Relaxed structures: P-6m2 NbN(10-12) on I-4 Cu2ZnSnSe4(001)

4 cells of NbN(10-12) on 2 of Cu2ZnSnSe4(001), with [14-5-3] along [110]; the film is strained by −3.1% and −3.7% in the plane and +1.5% along its normal. The learned potential PET-MAD placed the film on the substrate, for up to three pairs of terminations. DFT then relaxed up to 6 Å on each side of the interface, with the rest of the substrate held and the rest of the film rigid, and the same atoms of each slab alone.

The interface (16 Cu, 40 N, 40 Nb, 32 Se, 8 Sn and 8 Zn atoms), relaxed in r2SCAN+rVV10:
144
Lattice="5.6784 5.6784 0 -5.6784 5.6784 0 0 0 50.4" pbc="T T F"
Sn -0.952 7.682 7.684
Se 4.329 4.402 8.786
Se -2.009 4.738 8.918
Se -3.674 6.542 8.907
Se 1.361 7.194 8.938
Cu 2.204 5.086 9.524
Cu -2.693 8.419 10.117
Cu -2.834 2.927 10.308
Zn -5.531 5.641 10.297
Zn -0.181 5.693 10.284
Se -1.323 1.534 11.587
Se 1.364 4.112 11.598
Se -1.356 7.229 11.77
Se 1.363 9.806 11.776
Cu 0 2.839 13.156
Sn -2.839 5.678 13.156
Sn 2.839 5.678 13.156
Cu 0 8.518 13.156
Se 1.322 1.473 14.63
Se -1.321 4.205 14.63
Se 1.322 7.151 14.63
Se -1.321 9.884 14.63
Cu 0 0 15.989
Zn -2.839 2.839 15.989
Zn 2.839 2.839 15.989
Cu 0 5.678 15.989
Se -4.205 4.357 17.347
Se 1.473 4.357 17.347
Se -1.473 7 17.347
Se 4.205 7 17.347
Sn 0 2.839 18.821
Cu -2.839 5.678 18.821
Cu 2.839 5.678 18.821
Sn 0 8.518 18.821
Se -1.518 4.312 20.295
Se 4.161 4.312 20.295
Se -4.161 7.045 20.295
Se 1.518 7.045 20.295
Zn 0 0 21.654
Cu -2.839 2.839 21.654
Cu 2.839 2.839 21.654
Zn 0 5.678 21.654
Se -1.366 1.518 23.013
Se 1.366 4.161 23.013
Se -1.366 7.196 23.013
Se 1.366 9.839 23.013
Cu -0.026 2.875 24.433
Sn -2.83 5.66 24.456
Sn 2.746 5.761 24.521
Cu 0.085 8.41 24.505
Se 1.311 1.485 25.838
Se -1.449 9.755 25.845
Se -1.197 4.336 25.947
Se 1.6 7.438 26.06
Cu 5.536 5.655 26.912
Cu 0.112 5.972 27.088
Zn -2.897 8.424 27.331
Zn -1.768 3.559 28.171
Se 1.244 4.252 28.482
Se -4.247 4.472 28.453
Se -1.239 7.445 28.959
Sn -0.458 1.176 29.093
Cu -3.363 6.52 29.489
Se 2.416 6.996 29.65
Nb 2.614 3.515 30.592
Nb -0.259 3.63 30.601
Nb -3.07 3.693 30.611
Nb -0.302 9.287 30.624
N 3.976 4.8 31.61
N -4.543 4.876 31.627
N -1.661 4.862 31.598
N 1.164 4.854 31.586
Nb 1.113 1.262 31.817
Nb -1.676 6.944 31.789
Nb 1.129 6.948 31.832
Nb 3.982 6.935 31.821
N 2.56 2.65 32.666
N -0.281 2.68 32.677
N -0.283 8.361 32.693
N 2.56 8.351 32.678
Nb -3.111 4.793 33.191
Nb -0.268 4.787 33.183
Nb 2.559 4.771 33.172
Nb -0.277 10.467 33.188
N -4.534 6.187 34.023
N -1.69 6.196 34.011
N 1.146 6.188 34.011
N 3.975 6.188 34.006
Nb -1.695 2.611 34.402
Nb 1.142 2.606 34.404
Nb -1.696 8.284 34.405
Nb 1.142 8.292 34.406
N -3.114 4.008 35.27
N -0.275 4.008 35.27
N 2.562 4.005 35.267
N -0.278 9.687 35.272
Nb -0.278 0.458 35.707
Nb -3.115 6.136 35.707
Nb -0.276 6.137 35.705
Nb 2.562 6.134 35.701
N -1.697 1.85 36.546
N 1.143 1.85 36.546
N -1.696 7.528 36.546
N 1.143 7.528 36.546
Nb -1.696 3.968 36.969
Nb 1.143 3.968 36.969
Nb -1.696 9.646 36.969
Nb 1.143 9.646 36.969
N -3.115 5.37 37.792
N -0.276 5.37 37.792
N 2.563 5.37 37.792
N -0.276 11.048 37.792
Nb -0.277 1.818 38.251
Nb -3.116 7.497 38.251
Nb -0.277 7.497 38.251
Nb 2.562 7.497 38.251
N -1.696 3.204 39.115
N 1.143 3.204 39.115
N -1.696 8.883 39.115
N 1.144 8.883 39.115
Nb -4.535 5.312 39.484
Nb -1.696 5.312 39.484
Nb 1.143 5.312 39.484
Nb 3.982 5.312 39.484
N -0.277 1.056 40.28
N -3.116 6.734 40.28
N -0.277 6.734 40.28
N 2.562 6.734 40.28
Nb -3.113 3.197 40.886
Nb -0.274 3.197 40.886
Nb 2.565 3.197 40.886
Nb -0.274 8.875 40.886
N -4.532 4.577 41.517
N -1.693 4.577 41.517
N 1.147 4.577 41.517
N 3.986 4.577 41.517
Nb -4.53 6.59 42.016
Nb -1.691 6.59 42.016
Nb 1.148 6.59 42.016
Nb 3.988 6.59 42.016
N -0.27 1.963 42.761
N -3.11 7.642 42.761
N -0.271 7.642 42.761
N 2.569 7.642 42.761

The strained slab of P-6m2 NbN(10-12) alone (40 N and 40 Nb atoms), relaxed in r2SCAN+rVV10:
80
Lattice="5.6784 5.6784 0 -5.6784 5.6784 0 0 0 25.6" pbc="T T F"
Nb -2.213 2.98 6.747
Nb -2.213 5.819 6.747
Nb 3.465 5.819 6.747
Nb -2.213 8.658 6.747
N -0.835 1.56 7.623
N -0.835 4.399 7.623
N -0.835 7.238 7.623
N -0.835 10.078 7.623
Nb 1.258 1.56 7.882
Nb 1.258 4.399 7.882
Nb 1.258 7.238 7.882
Nb 1.258 10.078 7.882
N 2.663 2.98 8.757
N -3.016 5.819 8.757
N 2.663 5.819 8.757
N 2.663 8.658 8.757
Nb -0.896 2.979 9.233
Nb -0.896 5.819 9.233
Nb 4.782 5.819 9.233
Nb -0.896 8.658 9.233
N 0.509 1.56 10.065
N 0.509 4.399 10.065
N 0.509 7.238 10.065
N 0.509 10.078 10.065
Nb -3.076 4.399 10.475
Nb 2.603 4.399 10.475
Nb -3.075 7.238 10.475
Nb 2.603 7.238 10.475
N -1.678 2.98 11.336
N -1.678 5.819 11.336
N 4 5.819 11.336
N -1.678 8.658 11.336
Nb 0.449 2.979 11.767
Nb -5.229 5.819 11.767
Nb 0.449 5.819 11.767
Nb 0.449 8.658 11.767
N -3.835 4.399 12.61
N 1.843 4.399 12.61
N -3.835 7.238 12.61
N 1.843 7.238 12.61
Nb -1.717 4.399 13.034
Nb 3.961 4.399 13.034
Nb -1.717 7.239 13.034
Nb 3.961 7.239 13.034
N -0.315 2.98 13.856
N -0.315 5.819 13.856
N 5.363 5.819 13.856
N -0.315 8.659 13.856
Nb 1.812 2.979 14.315
Nb -3.867 5.819 14.315
Nb 1.812 5.819 14.315
Nb 1.812 8.658 14.315
N -2.481 4.399 15.179
N 3.198 4.399 15.179
N -2.481 7.239 15.179
N 3.198 7.239 15.179
Nb -0.373 1.56 15.549
Nb -0.373 4.399 15.549
Nb -0.373 7.238 15.549
Nb -0.373 10.078 15.549
N 1.049 2.979 16.345
N -4.629 5.818 16.345
N 1.049 5.818 16.345
N 1.049 8.658 16.345
Nb -2.488 2.982 16.951
Nb -2.488 5.821 16.951
Nb 3.19 5.821 16.951
Nb -2.488 8.66 16.951
N -1.108 1.563 17.581
N -1.108 4.403 17.581
N -1.108 7.242 17.581
N -1.108 10.081 17.581
Nb 0.906 1.565 18.08
Nb 0.905 4.404 18.08
Nb 0.906 7.244 18.08
Nb 0.905 10.083 18.08
N 1.957 2.986 18.826
N -3.721 5.825 18.826
N 1.957 5.825 18.826
N 1.957 8.664 18.826

The interface (16 Cu, 40 N, 40 Nb, 32 Se, 8 Sn and 8 Zn atoms), relaxed in r2SCAN+rVV10:
144
Lattice="5.6784 5.6784 0 -5.6784 5.6784 0 0 0 48" pbc="T T F"
Se -4.012 4.203 7.066
Cu 5.663 5.675 7.126
Se 3.999 7.167 7.065
Zn 2.839 2.849 7.242
Se 1.232 4.433 7.156
Se -1.236 6.936 7.157
Cu 2.979 5.527 8.526
Cu -2.974 5.829 8.527
Sn -0.254 2.88 8.643
Sn 0.254 8.48 8.644
Se 1.417 1.478 10.084
Se -1.632 4.43 10.143
Se 1.633 6.929 10.141
Se -1.416 9.882 10.087
Zn 0 0 11.459
Cu -2.839 2.839 11.459
Cu 2.839 2.839 11.459
Zn 0 5.678 11.459
Se -1.366 1.518 12.818
Se 1.366 4.161 12.818
Se -1.366 7.196 12.818
Se 1.366 9.839 12.818
Cu 0 2.839 14.292
Sn -2.839 5.678 14.292
Sn 2.839 5.678 14.292
Cu 0 8.518 14.292
Se 1.322 1.473 15.766
Se -1.321 4.205 15.766
Se 1.322 7.151 15.766
Se -1.321 9.884 15.766
Cu 0 0 17.125
Zn -2.839 2.839 17.125
Zn 2.839 2.839 17.125
Cu 0 5.678 17.125
Se -4.205 4.357 18.483
Se 1.473 4.357 18.483
Se -1.473 7 18.483
Se 4.205 7 18.483
Sn 0 2.839 19.957
Cu -2.839 5.678 19.957
Cu 2.839 5.678 19.957
Sn 0 8.518 19.957
Se -1.518 4.312 21.431
Se 4.161 4.312 21.431
Se -4.161 7.045 21.431
Se 1.518 7.045 21.431
Cu -2.766 8.479 22.745
Cu -2.736 2.775 22.75
Zn 0.013 5.617 22.798
Zn 0.003 11.306 22.808
Se 1.469 4.143 24.085
Se 1.475 9.802 24.067
Se -1.343 1.488 24.202
Se -1.327 7.201 24.164
Cu 0.052 2.873 25.509
Cu 0.122 8.488 25.53
Sn -3.211 6.037 25.576
Sn 2.379 6.082 25.643
Se 4.312 4.514 26.727
Se -1.294 4.579 26.753
Zn -4.939 5.806 27.637
Cu 0.767 5.852 27.698
Se 1.286 2.89 27.804
Se 1.284 8.54 27.808
Nb -2.068 2.956 28.855
Nb -2.11 5.869 28.888
Nb 3.513 5.874 28.882
Nb -2.062 8.62 28.853
N -0.919 1.56 29.871
N -0.871 4.423 29.874
N -0.908 7.239 29.886
N -0.88 10.104 29.861
Nb 1.205 4.418 30.038
Nb 1.21 10.1 30.04
Nb 1.205 1.543 30.07
Nb 1.204 7.225 30.078
N 2.615 2.99 30.896
N -3.059 5.827 30.942
N 2.617 5.827 30.935
N 2.617 8.668 30.897
Nb -0.946 2.99 31.44
Nb -0.945 5.821 31.449
Nb 4.732 5.819 31.438
Nb -0.948 8.672 31.44
N 0.458 1.567 32.258
N 0.457 4.406 32.259
N 0.459 7.248 32.262
N 0.455 10.086 32.256
Nb -3.127 4.407 32.651
Nb 2.55 4.408 32.65
Nb -3.128 7.249 32.658
Nb 2.551 7.249 32.66
N -1.727 2.99 33.514
N -1.726 5.829 33.52
N 3.953 5.829 33.517
N -1.727 8.67 33.513
Nb 0.404 2.988 33.956
Nb -5.274 5.827 33.958
Nb 0.406 5.827 33.96
Nb 0.403 8.668 33.956
N -3.883 4.408 34.796
N 1.796 4.408 34.796
N -3.883 7.248 34.796
N 1.796 7.248 34.796
Nb -1.764 4.409 35.22
Nb 3.914 4.409 35.22
Nb -1.765 7.248 35.22
Nb 3.914 7.248 35.22
N -0.362 2.99 36.042
N -0.362 5.829 36.042
N 5.316 5.829 36.042
N -0.362 8.668 36.042
Nb 1.765 2.989 36.501
Nb -3.914 5.828 36.501
Nb 1.765 5.828 36.501
Nb 1.765 8.667 36.501
N -2.528 4.409 37.365
N 3.151 4.409 37.365
N -2.528 7.248 37.365
N 3.151 7.248 37.365
Nb -0.42 1.57 37.734
Nb -0.42 4.409 37.734
Nb -0.42 7.248 37.734
Nb -0.42 10.087 37.734
N 1.002 2.989 38.53
N -4.676 5.828 38.53
N 1.002 5.828 38.53
N 1.002 8.667 38.53
Nb -2.536 2.991 39.136
Nb -2.536 5.831 39.136
Nb 3.143 5.831 39.136
Nb -2.536 8.67 39.136
N -1.155 1.573 39.767
N -1.156 4.412 39.767
N -1.155 7.252 39.767
N -1.155 10.091 39.767
Nb 0.858 1.575 40.266
Nb 0.858 4.414 40.266
Nb 0.858 7.253 40.266
Nb 0.858 10.093 40.266
N 1.91 2.995 41.012
N -3.769 5.834 41.012
N 1.91 5.834 41.012
N 1.91 8.674 41.012

The interface (16 Cu, 40 N, 40 Nb, 32 Se, 8 Sn and 8 Zn atoms), relaxed in r2SCAN+rVV10:
144
Lattice="5.6784 5.6784 0 -5.6784 5.6784 0 0 0 48" pbc="T T F"
Se -4.012 4.203 6.899
Se 3.999 7.167 6.898
Se 1.232 4.433 6.989
Cu 5.663 5.675 6.959
Se -1.236 6.936 6.99
Zn 2.839 2.849 7.074
Cu 2.979 5.527 8.359
Cu -2.974 5.829 8.36
Sn -0.254 2.88 8.476
Sn 0.254 8.48 8.477
Se 1.417 1.478 9.917
Se -1.416 9.882 9.92
Se -1.632 4.43 9.976
Se 1.633 6.929 9.974
Zn 0 0 11.292
Cu -2.839 2.839 11.292
Cu 2.839 2.839 11.292
Zn 0 5.678 11.292
Se -1.366 1.518 12.651
Se 1.366 4.161 12.651
Se -1.366 7.196 12.651
Se 1.366 9.839 12.651
Cu 0 2.839 14.125
Sn -2.839 5.678 14.125
Sn 2.839 5.678 14.125
Cu 0 8.518 14.125
Se 1.322 1.473 15.599
Se -1.321 4.205 15.599
Se 1.322 7.151 15.599
Se -1.321 9.884 15.599
Cu 0 0 16.958
Zn -2.839 2.839 16.958
Zn 2.839 2.839 16.958
Cu 0 5.678 16.958
Se -4.205 4.357 18.316
Se 1.473 4.357 18.316
Se -1.473 7 18.316
Se 4.205 7 18.316
Sn 0 2.839 19.79
Cu -2.839 5.678 19.79
Cu 2.839 5.678 19.79
Sn 0 8.518 19.79
Se -1.518 4.312 21.264
Se 4.161 4.312 21.264
Se -4.161 7.045 21.264
Se 1.518 7.045 21.264
Cu 2.813 2.838 22.607
Zn -5.65 5.687 22.635
Zn -0.007 5.693 22.646
Cu 2.753 8.593 22.64
Se -1.371 1.575 23.886
Se 1.44 4.232 23.948
Se -1.527 7.06 23.968
Se 1.35 9.907 24.096
Cu -0.182 3.11 25.151
Cu -0.085 8.421 25.267
Sn 3.318 5.438 25.519
Sn -2.913 5.748 25.846
Se 1.509 7.087 26.576
Se -0.251 0.266 27.391
Se -0.577 3.853 27.389
Se -1.315 8.538 27.406
Zn 2.322 8.775 28.018
Cu 1.258 5.27 28.089
Nb -0.683 1.85 29.301
N -3.446 4.543 29.413
Nb 4.429 4.576 29.384
N 2.508 4.77 29.441
N -3.577 7.513 29.484
N 3.098 7.63 29.54
Nb -1.619 7.415 29.637
Nb -1.486 4.749 29.699
N -0.187 8.899 30.648
N -0.266 0.371 30.658
N -0.185 3.287 30.702
N -0.151 6.09 30.705
Nb 1.928 3.25 30.977
Nb -3.788 6.061 30.964
Nb 2.006 6.096 30.965
Nb 1.948 8.885 30.988
N -2.404 4.651 31.876
N -2.424 7.494 31.894
N 3.216 4.664 32.013
N 3.209 7.489 32.083
Nb -0.338 1.823 32.276
Nb -0.273 4.672 32.301
Nb -0.29 7.498 32.278
Nb -0.328 10.331 32.255
N -4.602 6.073 33.139
N 1.084 8.929 33.144
N 1.087 3.228 33.155
N 1.086 6.084 33.166
Nb -2.489 3.244 33.594
Nb 3.191 3.231 33.581
Nb -2.487 6.079 33.563
Nb 3.188 6.075 33.612
N -1.086 1.822 34.439
N -1.083 4.667 34.428
N 4.596 4.652 34.432
N -1.083 7.493 34.424
Nb 1.026 1.82 34.851
Nb -4.652 4.659 34.851
Nb 1.026 4.659 34.851
Nb 1.026 7.498 34.851
N 2.43 3.239 35.698
N -3.249 6.078 35.698
N 2.43 6.078 35.698
N 2.43 8.917 35.698
Nb -1.135 3.239 36.121
Nb -1.135 6.078 36.121
Nb 4.544 6.078 36.121
Nb -1.135 8.917 36.121
N 0.272 1.82 36.957
N 0.272 4.659 36.957
N 0.272 7.498 36.957
N 0.272 10.337 36.957
Nb -3.282 4.658 37.407
Nb 2.397 4.658 37.407
Nb -3.282 7.497 37.407
Nb 2.397 7.497 37.407
N -1.893 3.239 38.255
N -1.893 6.078 38.255
N 3.785 6.078 38.255
N -1.893 8.917 38.255
Nb 0.235 0.399 38.65
Nb 0.235 3.239 38.65
Nb 0.235 6.078 38.65
Nb 0.235 8.917 38.65
N 1.644 1.82 39.483
N -4.034 4.659 39.483
N 1.644 4.659 39.483
N 1.644 7.499 39.483
Nb -1.917 4.66 40.006
Nb 3.762 4.66 40.006
Nb -1.917 7.499 40.006
Nb 3.762 7.499 40.006
N -0.542 3.24 40.685
N -0.542 6.079 40.685
N 5.136 6.079 40.685
N -0.542 8.918 40.685
Nb 1.405 3.243 41.146
Nb -4.274 6.083 41.146
Nb 1.405 6.083 41.146
Nb 1.405 8.922 41.146

The strained slab of P-6m2 NbN(10-12) alone (40 N and 40 Nb atoms), relaxed in r2SCAN+rVV10:
80
Lattice="5.6784 5.6784 0 -5.6784 5.6784 0 0 0 25.6" pbc="T T F"
N -3.329 4.66 6.939
N 2.35 4.66 6.939
N -3.329 7.499 6.939
N 2.35 7.499 6.939
Nb -1.469 1.821 7.237
Nb -1.469 4.66 7.237
Nb 4.209 4.66 7.237
Nb -1.469 7.499 7.238
N -0.18 0.401 8.256
N -0.18 3.241 8.256
N -0.18 6.08 8.256
N -0.18 8.919 8.256
Nb 1.935 3.241 8.422
Nb -3.743 6.08 8.422
Nb 1.935 6.08 8.422
Nb 1.935 8.919 8.422
N -2.353 4.66 9.369
N 3.325 4.66 9.369
N -2.353 7.499 9.369
N 3.325 7.499 9.369
Nb -0.231 1.821 9.824
Nb -0.231 4.66 9.824
Nb -0.231 7.499 9.824
Nb -0.231 10.339 9.824
N 1.171 3.241 10.664
N -4.508 6.08 10.664
N 1.171 6.08 10.664
N 1.171 8.919 10.664
Nb -2.409 3.241 11.056
Nb -2.409 6.08 11.056
Nb 3.269 6.08 11.056
Nb -2.41 8.919 11.056
N -1.006 1.821 11.929
N -1.006 4.66 11.929
N -1.006 7.499 11.929
N -1.006 10.338 11.929
Nb 1.113 1.821 12.347
Nb -4.565 4.66 12.347
Nb 1.113 4.66 12.347
Nb 1.113 7.5 12.347
N -3.162 3.24 13.194
N 2.517 3.24 13.194
N -3.162 6.079 13.194
N 2.517 6.079 13.194
Nb -1.048 3.24 13.617
Nb -1.048 6.079 13.617
Nb 4.631 6.079 13.617
Nb -1.048 8.919 13.617
N 0.359 1.821 14.453
N 0.359 4.66 14.453
N 0.359 7.5 14.453
N 0.359 10.339 14.453
Nb -3.195 4.66 14.903
Nb 2.484 4.66 14.903
Nb -3.195 7.499 14.903
Nb 2.484 7.499 14.903
N -1.806 3.24 15.751
N -1.806 6.08 15.751
N 3.872 6.08 15.751
N -1.806 8.919 15.751
Nb 0.322 0.401 16.146
Nb 0.322 3.24 16.146
Nb 0.322 6.079 16.146
Nb 0.322 8.918 16.146
N 1.731 1.822 16.979
N -3.947 4.661 16.979
N 1.731 4.661 16.979
N 1.731 7.5 16.979
Nb -1.829 4.661 17.502
Nb 3.849 4.661 17.502
Nb -1.829 7.5 17.502
Nb 3.849 7.5 17.502
N -0.455 3.241 18.181
N -0.455 6.081 18.181
N 5.223 6.081 18.181
N -0.455 8.92 18.181
Nb 1.492 3.245 18.642
Nb -4.187 6.084 18.642
Nb 1.492 6.084 18.642
Nb 1.492 8.923 18.642
